Relaxed surfaces of KBiO2 (C2/c)

Miller indices refer to the conventional cell with roughly a = 7.8 Å, b = 7.9 Å, c = 6.0 Å, beta = 124.6°. A slab's termination, or an adsorbate's site, needn't be the most stable one. Unless it was free, the lattice is the bulk crystal's, which may come from another functional.

A (010) slab (10 Bi, 10 K and 20 O atoms), relaxed in r2SCAN+rVV10 with the first 16 atoms held:
40
Lattice="5.9427 0 0 -1.4917 6.401 0 0 0 33.055" pbc="T T F"
O 5.468 1.222 13.164
O 1.954 5.179 13.164
Bi 1.486 0 13.501
K 3.711 3.201 13.652
K 4.457 0 15.528
Bi 0.74 3.201 15.679
O 2.7 1.979 16.017
O 4.722 4.422 16.017
O -0.271 1.979 17.038
O 1.751 4.422 17.038
Bi 3.711 3.201 17.376
K 1.486 0 17.527
K 0.74 3.201 19.403
Bi 4.457 0 19.554
O 2.497 1.222 19.891
O -1.017 5.179 19.891
K 4.457 0 7.785
Bi 0.74 3.201 7.878
O 2.655 1.95 8.277
O 4.767 4.451 8.277
O -0.283 1.958 9.205
O 1.763 4.443 9.205
Bi 3.711 3.201 9.567
K 1.486 0 9.786
K 0.74 3.201 11.614
Bi 4.457 0 11.809
O 2.496 1.221 12.144
O -1.016 5.18 12.144
O 5.467 1.221 20.911
O 1.955 5.18 20.911
Bi 1.486 0 21.246
K 3.711 3.201 21.441
K 4.457 0 23.269
Bi 0.74 3.201 23.488
O 2.688 1.958 23.85
O 4.734 4.443 23.85
O -0.316 1.95 24.778
O 1.796 4.451 24.778
Bi 3.711 3.201 25.177
K 1.486 0 25.27
